Relaxed structures from a DFT study of S substituting for Sc at the coincidence interface of Al3Sc(111) with Si-terminated 3C-SiC(111)

They can include metastable forms and reference structures, such as a clean host or a free molecule. Learned potentials proposed many of the starting structures, and made any amorphous part.

A slab (Al72C52SSc23Si52, net moment 1.9 μB), relaxed in r2SCAN with the first 42 atoms held:
200
Lattice="11.5584 0 0 -5.7792 10.0099 0 0 0 35.03" pbc="T T F"
Si 0.038 0.011 13.966
Si 3.166 0.738 13.956
Si 6.247 1.494 13.966
Si 9.35 2.297 14.007
Si 0.934 3.042 13.97
Si 4.047 3.822 13.999
Si 7.133 4.646 13.97
Si -1.353 5.386 13.966
Si 1.764 6.127 13.999
Si 4.901 6.952 13.999
Si -3.546 7.731 13.956
Si -0.467 8.432 13.956
Si 2.645 9.213 13.97
C 1.39 1.29 14.541
C 4.519 2.018 14.539
C -3.136 5.917 14.541
C -0.034 6.62 14.539
C 6.227 8.263 14.539
C -2.209 8.97 14.476
C 0.899 9.693 14.541
C 9.83 0.523 14.655
C 7.574 2.768 14.655
C -0.912 3.6 14.655
C 2.263 4.312 14.652
C 5.369 5.163 14.652
C 3.079 7.427 14.652
Al 4.756 1.57 16.538
Al -0.542 6.639 16.538
Al 6.497 8.692 16.538
Al 1.865 1.313 16.568
Al 10.68 1.352 16.554
Al 7.867 1.618 16.554
Al -2.055 3.921 16.554
Sc 6.381 3.928 16.563
Sc 0.688 4.052 16.563
Al -3.393 6.317 16.568
Sc 3.642 8.921 16.563
Al 0.681 9.271 16.568
Al 3.391 4.073 16.657
Al 5.011 6.259 16.657
Al 2.309 6.569 16.657
Sc -2.209 8.97 16.673
S -0.446 1.768 4.865
Si 3.131 0.764 6.512
Si 6.255 1.507 6.462
Si 4.014 3.827 6.452
Si 7.143 4.609 6.452
Si -1.324 5.378 6.515
Si 1.767 6.147 6.461
Si 4.893 6.921 6.451
Si -3.535 7.709 6.461
Si -0.433 8.457 6.493
Si 2.683 9.222 6.516
Si -0.019 0.126 6.575
Si 9.484 2.254 6.577
Si 0.806 2.979 6.581
C 7.645 2.787 6.977
C 2.185 4.305 6.976
C 5.353 5.118 7.037
C 6.218 8.274 6.971
C 4.475 2.046 7.056
C -3.107 5.904 7.055
C 0.005 6.661 7.071
C 3.123 7.417 7.059
C -2.209 8.982 7.064
C 0.909 9.732 7.071
C 9.78 0.482 7.18
C 1.371 1.272 7.173
C -0.883 3.603 7.173
Si 5.349 5.117 8.946
Si 6.231 8.227 8.949
Si 4.471 2.042 8.966
Si 7.597 2.802 8.951
Si 2.219 4.338 8.953
Si -3.107 5.901 8.967
Si 0.012 6.666 8.979
Si 3.126 7.42 8.971
Si -2.206 8.973 8.973
Si 0.905 9.735 8.98
Si 9.786 0.488 9.056
Si 1.365 1.273 9.052
Si -0.882 3.602 9.053
C 5.811 3.321 9.543
C 3.564 5.618 9.548
C 6.667 6.417 9.54
C 4.91 0.245 9.561
C 8.016 1.014 9.588
C -0.432 1.794 9.615
C 2.692 2.568 9.583
C 8.89 4.099 9.582
C 0.462 4.875 9.589
C -1.77 7.175 9.561
C 1.357 7.938 9.573
C 4.463 8.702 9.586
C -3.986 9.482 9.575
Si 4.909 0.237 11.465
Si 8.017 1.017 11.489
Si -0.434 1.793 11.504
Si 2.696 2.563 11.488
Si 5.803 3.312 11.466
Si 8.892 4.093 11.485
Si 0.454 4.875 11.491
Si 3.568 5.626 11.475
Si 6.672 6.415 11.465
Si -1.775 7.174 11.465
Si 1.349 7.937 11.479
Si 4.472 8.712 11.489
Si -3.982 9.485 11.476
C 3.135 0.768 12.045
C -3.557 7.686 12.046
C -0.426 8.445 12.044
C 0.017 0.005 12.068
C 6.253 1.517 12.062
C 9.345 2.301 12.101
C 0.899 3.087 12.082
C 4.03 3.843 12.083
C 7.114 4.598 12.069
C -1.34 5.37 12.061
C 1.798 6.14 12.09
C 4.894 6.914 12.084
C 2.7 9.228 12.075
Al 0.628 2.307 18.896
Sc 3.477 2.299 18.898
Al 6.431 2.311 18.89
Sc 9.351 2.298 18.921
Al 7.924 4.748 18.897
Al -0.736 4.821 18.888
Sc 6.507 7.22 18.897
Sc 0.73 7.384 18.897
Al 2.163 9.847 18.895
Al 5.022 9.771 18.889
Al 2.08 4.808 18.965
Al 5.035 4.756 18.964
Al -2.153 7.303 18.953
Al 3.602 7.34 18.964
Al -3.679 9.758 18.953
Al -0.789 9.851 18.953
Sc 0.67 0.623 21.252
Al 3.558 0.625 21.296
Sc 6.464 0.644 21.252
Al 9.355 0.621 21.282
Al -0.756 3.138 21.282
Al 2.106 3.135 21.283
Al 5.007 3.128 21.291
Al 7.9 3.133 21.282
Sc -2.194 5.626 21.252
Al 0.686 5.647 21.292
Sc 3.574 5.634 21.281
Al 6.47 5.613 21.282
Al -3.639 8.126 21.296
Al 5.028 8.128 21.293
Al -0.757 8.151 21.297
Al 2.143 8.154 21.284
Al -0.766 1.463 23.633
Al 2.12 1.46 23.647
Al 5.022 1.465 23.646
Al 7.91 1.469 23.633
Al -2.201 3.962 23.633
Al -3.643 6.463 23.648
Al -0.76 6.466 23.645
Al -5.097 8.973 23.645
Al 0.686 8.98 23.646
Sc 0.689 3.967 23.659
Al 3.573 3.962 23.651
Sc 6.463 3.969 23.659
Al 2.127 6.473 23.652
Al 5.024 6.469 23.651
Sc -2.205 8.971 23.681
Sc 3.573 8.968 23.66
Al 0.683 2.327 26.046
Sc 3.575 2.283 25.958
Al 6.467 2.328 26.044
Sc 9.354 2.298 25.986
Al -0.736 4.784 26.042
Al 7.885 4.785 26.045
Sc 0.672 7.31 25.959
Sc 6.478 7.311 25.958
Al 2.156 9.792 26.046
Al 4.993 9.794 26.043
Al 2.16 4.816 26.135
Al 4.992 4.818 26.134
Al -2.204 7.33 26.066
Al 3.574 7.271 26.136
Al -3.627 9.792 26.065
Al -0.784 9.792 26.066
Sc 0.677 0.634 28.347
Sc 6.471 0.635 28.349
Sc -2.203 5.625 28.347
Al 2.069 3.141 28.377
Al 5.08 3.142 28.374
Al 0.665 5.573 28.375
Al 6.49 5.58 28.375
Al 2.167 8.187 28.376
Al 4.981 8.186 28.375
Al 9.354 0.602 28.531
Al -0.735 3.145 28.53
Al 7.885 3.148 28.529
Al 3.574 0.642 28.556
Al -3.658 8.131 28.553
Al -0.75 8.133 28.556

A slab (Al72C52SSc23Si52, net moment 10.8 μB), relaxed in r2SCAN with the first 42 atoms held:
200
Lattice="11.5584 0 0 -5.7792 10.0099 0 0 0 35.03" pbc="T T F"
Si 0.038 0.011 13.966
Si 3.166 0.738 13.956
Si 6.247 1.494 13.966
Si 9.35 2.297 14.007
Si 0.934 3.042 13.97
Si 4.047 3.822 13.999
Si 7.133 4.646 13.97
Si -1.353 5.386 13.966
Si 1.764 6.127 13.999
Si 4.901 6.952 13.999
Si -3.546 7.731 13.956
Si -0.467 8.432 13.956
Si 2.645 9.213 13.97
C 1.39 1.29 14.541
C 4.519 2.018 14.539
C -3.136 5.917 14.541
C -0.034 6.62 14.539
C 6.227 8.263 14.539
C -2.209 8.97 14.476
C 0.899 9.693 14.541
C 9.83 0.523 14.655
C 7.574 2.768 14.655
C -0.912 3.6 14.655
C 2.263 4.312 14.652
C 5.369 5.163 14.652
C 3.079 7.427 14.652
Al 4.756 1.57 16.538
Al -0.542 6.639 16.538
Al 6.497 8.692 16.538
Al 1.865 1.313 16.568
Al 10.68 1.352 16.554
Al 7.867 1.618 16.554
Al -2.055 3.921 16.554
Sc 6.381 3.928 16.563
Sc 0.688 4.052 16.563
Al -3.393 6.317 16.568
Sc 3.642 8.921 16.563
Al 0.681 9.271 16.568
Al 3.391 4.073 16.657
Al 5.011 6.259 16.657
Al 2.309 6.569 16.657
Sc -2.209 8.97 16.673
S 8.404 3.609 4.731
Si 0.009 0.009 6.459
Si 3.121 0.752 6.493
Si 9.232 2.445 6.501
Si 0.891 3.072 6.491
Si 4.017 3.815 6.467
Si 7.267 4.481 6.501
Si -1.311 5.389 6.487
Si 1.798 6.152 6.484
Si 4.924 6.911 6.455
Si -3.546 7.676 6.487
Si -0.427 8.455 6.497
Si 2.672 9.231 6.465
Si 6.237 1.522 6.561
C 9.762 0.575 6.974
C 5.418 5.08 6.973
C 1.341 1.277 7.069
C 4.449 2.031 7.087
C -0.891 3.595 7.084
C 2.24 4.353 7.066
C -3.094 5.875 7.082
C 0.026 6.667 7.078
C 3.144 7.43 7.057
C 6.232 8.209 7.056
C -2.212 8.961 7.068
C 0.905 9.729 7.088
C 7.527 2.766 7.266
Si 9.785 0.53 8.938
Si 5.373 5.104 8.939
Si 1.343 1.276 8.973
Si 4.451 2.036 8.989
Si -0.879 3.589 8.984
Si 2.239 4.354 8.97
Si -3.098 5.888 8.983
Si 0.018 6.661 8.977
Si 3.137 7.432 8.96
Si 6.238 8.206 8.959
Si -2.21 8.967 8.971
Si 0.909 9.729 8.99
Si 7.549 2.787 9.089
C 4.461 8.733 9.549
C 4.907 0.237 9.573
C 8.026 0.993 9.612
C -0.437 1.795 9.572
C 2.674 2.562 9.582
C 5.772 3.321 9.613
C 8.899 4.09 9.608
C 0.46 4.868 9.581
C 3.59 5.631 9.555
C 6.676 6.4 9.567
C -1.765 7.169 9.57
C 1.363 7.934 9.582
C -3.989 9.489 9.563
Si 4.91 0.233 11.467
Si 8.03 1 11.495
Si -0.437 1.79 11.473
Si 2.683 2.557 11.48
Si 5.781 3.316 11.497
Si 8.905 4.092 11.492
Si 0.45 4.87 11.478
Si 3.58 5.633 11.473
Si 6.675 6.408 11.471
Si -1.773 7.173 11.465
Si 1.352 7.932 11.479
Si 4.47 8.729 11.464
Si -3.983 9.493 11.46
C -3.556 7.689 12.049
C 0.016 0.01 12.064
C 3.133 0.767 12.052
C 6.256 1.512 12.072
C 9.35 2.296 12.106
C 0.891 3.082 12.081
C 4.015 3.845 12.102
C 7.115 4.593 12.086
C -1.336 5.371 12.074
C 1.799 6.135 12.09
C 4.897 6.926 12.085
C -0.423 8.443 12.053
C 2.704 9.22 12.088
Al 0.627 2.307 18.894
Sc 3.476 2.299 18.897
Al 6.431 2.31 18.889
Sc 9.351 2.297 18.923
Al 7.925 4.747 18.895
Al -0.738 4.821 18.887
Sc 6.508 7.219 18.896
Sc 0.73 7.384 18.896
Al 2.163 9.848 18.893
Al 5.023 9.772 18.888
Al 2.081 4.807 18.965
Al 5.034 4.755 18.964
Al -2.153 7.301 18.951
Al 3.602 7.339 18.964
Al -3.681 9.759 18.951
Al -0.787 9.852 18.951
Sc 0.67 0.623 21.25
Al 3.559 0.626 21.294
Sc 6.465 0.644 21.251
Al 9.355 0.621 21.281
Al -0.756 3.138 21.281
Al 2.106 3.135 21.282
Al 5.007 3.128 21.29
Al 7.9 3.133 21.281
Sc -2.194 5.626 21.25
Al 0.686 5.647 21.291
Sc 3.574 5.634 21.279
Al 6.47 5.613 21.281
Al -3.64 8.126 21.294
Al 5.028 8.128 21.292
Al -0.756 8.151 21.295
Al 2.143 8.153 21.282
Al -0.767 1.463 23.632
Al 2.12 1.46 23.645
Al 5.022 1.465 23.644
Al 7.911 1.468 23.631
Al -2.201 3.961 23.632
Al 3.573 3.961 23.649
Al -3.643 6.463 23.646
Al -0.76 6.465 23.643
Al 2.127 6.473 23.65
Al 5.024 6.469 23.649
Al -5.097 8.972 23.644
Al 0.687 8.979 23.644
Sc 0.689 3.966 23.658
Sc 6.463 3.969 23.658
Sc -2.205 8.971 23.679
Sc 3.573 8.968 23.659
Al 0.682 2.327 26.045
Sc 3.576 2.282 25.956
Al 6.468 2.327 26.042
Sc 9.354 2.298 25.983
Al -0.737 4.783 26.041
Al 7.886 4.784 26.043
Sc 0.672 7.31 25.957
Sc 6.478 7.31 25.956
Al 2.156 9.793 26.044
Al 4.993 9.795 26.042
Al 2.16 4.816 26.134
Al 4.992 4.817 26.133
Al -2.204 7.33 26.064
Al 3.574 7.27 26.135
Al -3.627 9.792 26.064
Al -0.784 9.792 26.065
Sc 0.677 0.633 28.346
Sc 6.472 0.635 28.347
Sc -2.203 5.625 28.346
Al 2.07 3.14 28.375
Al 5.081 3.142 28.371
Al 0.665 5.573 28.373
Al 6.49 5.579 28.372
Al 2.167 8.187 28.373
Al 4.981 8.186 28.373
Al 9.355 0.602 28.529
Al -0.735 3.144 28.528
Al 7.887 3.147 28.527
Al 3.574 0.642 28.554
Al -3.658 8.13 28.552
Al -0.749 8.133 28.555

A slab (Al72C52SSc23Si52, net moment 12.8 μB), relaxed in r2SCAN with the first 42 atoms held:
200
Lattice="11.5584 0 0 -5.7792 10.0099 0 0 0 35.03" pbc="T T F"
Si 0.038 0.011 13.966
Si 3.166 0.738 13.956
Si 6.247 1.494 13.966
Si 9.35 2.297 14.007
Si 0.934 3.042 13.97
Si 4.047 3.822 13.999
Si 7.133 4.646 13.97
Si -1.353 5.386 13.966
Si 1.764 6.127 13.999
Si 4.901 6.952 13.999
Si -3.546 7.731 13.956
Si -0.467 8.432 13.956
Si 2.645 9.213 13.97
C 1.39 1.29 14.541
C 4.519 2.018 14.539
C -3.136 5.917 14.541
C -0.034 6.62 14.539
C 6.227 8.263 14.539
C -2.209 8.97 14.476
C 0.899 9.693 14.541
C 9.83 0.523 14.655
C 7.574 2.768 14.655
C -0.912 3.6 14.655
C 2.263 4.312 14.652
C 5.369 5.163 14.652
C 3.079 7.427 14.652
Al 4.756 1.57 16.538
Al -0.542 6.639 16.538
Al 6.497 8.692 16.538
Al 1.865 1.313 16.568
Al 10.68 1.352 16.554
Al 7.867 1.618 16.554
Al -2.055 3.921 16.554
Sc 6.381 3.928 16.563
Sc 0.688 4.052 16.563
Al -3.393 6.317 16.568
Sc 3.642 8.921 16.563
Al 0.681 9.271 16.568
Al 3.391 4.073 16.657
Al 5.011 6.259 16.657
Al 2.309 6.569 16.657
Sc -2.209 8.97 16.673
Si 3.125 0.759 6.492
Si 6.238 1.525 6.495
Si 9.35 2.297 6.496
Si 0.902 3.071 6.495
Si 4.013 3.837 6.495
Si 7.124 4.604 6.495
Si -1.321 5.378 6.495
Si 1.794 6.149 6.495
Si 4.905 6.915 6.495
Si -3.543 7.685 6.492
Si -0.428 8.457 6.492
Si 2.685 9.226 6.495
Si -5.763 9.998 6.495
C 9.797 0.5 7.078
C 1.347 1.274 7.076
C 4.458 2.041 7.076
C 7.57 2.807 7.078
C -0.877 3.583 7.078
C 2.236 4.353 7.08
C 5.347 5.118 7.08
C -3.101 5.888 7.076
C 0.015 6.661 7.076
C 3.129 7.429 7.08
C 6.238 8.199 7.076
C -2.209 8.97 7.069
C 0.907 9.739 7.076
Si 9.799 0.501 8.98
Si 1.348 1.276 8.979
Si 4.459 2.039 8.978
Si 7.57 2.806 8.98
Si -0.878 3.584 8.98
Si 2.235 4.355 8.983
Si 5.346 5.117 8.983
Si -3.102 5.888 8.979
Si 0.013 6.662 8.978
Si 3.131 7.429 8.983
Si 6.24 8.2 8.978
Si -2.209 8.97 8.972
Si 0.908 9.738 8.979
C 4.908 0.242 9.57
C 8.024 1.01 9.582
C -0.432 1.792 9.582
C 2.68 2.562 9.583
C 5.791 3.319 9.584
C 8.899 4.088 9.582
C 0.456 4.868 9.584
C 3.571 5.633 9.59
C 6.676 6.398 9.583
C -1.768 7.171 9.57
C 1.356 7.94 9.583
C 4.465 8.714 9.584
C -3.987 9.488 9.57
Si 4.91 0.235 11.464
Si 8.025 1.013 11.477
Si -0.434 1.792 11.477
Si 2.687 2.557 11.48
Si 5.794 3.31 11.48
Si 8.9 4.087 11.477
Si 0.447 4.87 11.48
Si 3.571 5.634 11.489
Si 6.677 6.407 11.479
Si -1.775 7.173 11.464
Si 1.348 7.937 11.48
Si 4.471 8.721 11.48
Si -3.982 9.493 11.464
C 0.017 0.01 12.069
C 3.135 0.768 12.053
C 6.256 1.513 12.069
C 9.35 2.297 12.101
C 0.894 3.083 12.083
C 4.022 3.842 12.098
C 7.117 4.591 12.083
C -1.341 5.368 12.069
C 1.793 6.138 12.098
C 4.897 6.921 12.098
C -3.556 7.689 12.053
C -0.426 8.444 12.053
C 2.701 9.227 12.083
Al 0.627 2.307 18.894
Sc 3.476 2.3 18.899
Al 6.431 2.31 18.89
Sc 9.352 2.298 18.922
Al 7.924 4.747 18.893
Al -0.737 4.821 18.887
Sc 6.507 7.219 18.893
Sc 0.73 7.385 18.897
Al 2.163 9.847 18.894
Al 5.023 9.772 18.886
Al 2.081 4.809 18.964
Al 5.036 4.755 18.963
Al -2.153 7.301 18.952
Al 3.601 7.34 18.963
Al -3.681 9.76 18.951
Al -0.787 9.853 18.953
Sc 0.671 0.624 21.249
Sc -2.194 5.627 21.249
Al 3.557 0.626 21.297
Sc 6.465 0.645 21.258
Al 9.357 0.62 21.277
Al -0.755 3.139 21.278
Al 2.107 3.137 21.283
Al 5.004 3.128 21.29
Al 7.9 3.136 21.276
Al 0.688 5.648 21.293
Sc 3.573 5.635 21.278
Al 6.467 5.613 21.278
Al -3.641 8.127 21.294
Al 5.026 8.127 21.288
Al -0.757 8.151 21.298
Al 2.141 8.153 21.282
Al -0.761 1.461 23.629
Al 2.122 1.464 23.649
Al 7.916 1.473 23.63
Al -2.202 3.969 23.629
Al -3.646 6.464 23.64
Al -0.756 6.467 23.647
Al 5.022 6.468 23.644
Al -5.099 8.972 23.638
Al 0.687 8.977 23.65
Al 5.019 1.469 23.651
Sc 0.682 3.964 23.652
Al 3.568 3.966 23.656
Sc 6.456 3.97 23.652
Al 2.127 6.468 23.658
Sc -2.204 8.973 23.683
Sc 3.569 8.964 23.653
Sc 6.477 7.312 25.948
Al 0.685 2.345 26.049
Sc 3.577 2.289 25.983
Al 6.478 2.314 26.025
Sc 9.369 2.308 25.966
Al -0.722 4.779 26.047
Al 7.89 4.786 26.027
Sc 0.677 7.312 25.983
Al 2.148 9.812 26.026
Al 4.996 9.798 26.024
Al 2.16 4.819 26.093
Al 4.985 4.823 26.147
Al -2.196 7.327 26.066
Al 3.574 7.265 26.148
Al -3.626 9.803 26.066
Al -0.783 9.795 26.074
Sc 0.676 0.642 28.334
Al 5.129 3.14 28.331
Sc -2.199 5.622 28.335
Al 6.526 5.576 28.346
Al 2.19 8.231 28.332
Al 4.994 8.221 28.347
Sc 6.473 0.637 28.352
Al 9.358 0.618 28.517
Al -0.756 3.134 28.483
Al 2.123 3.089 28.509
Al 7.899 3.145 28.516
Al 0.643 5.649 28.508
Al 3.56 0.627 28.554
Al -3.674 8.123 28.552
Al -0.77 8.13 28.554
S 2.416 4.968 29.73
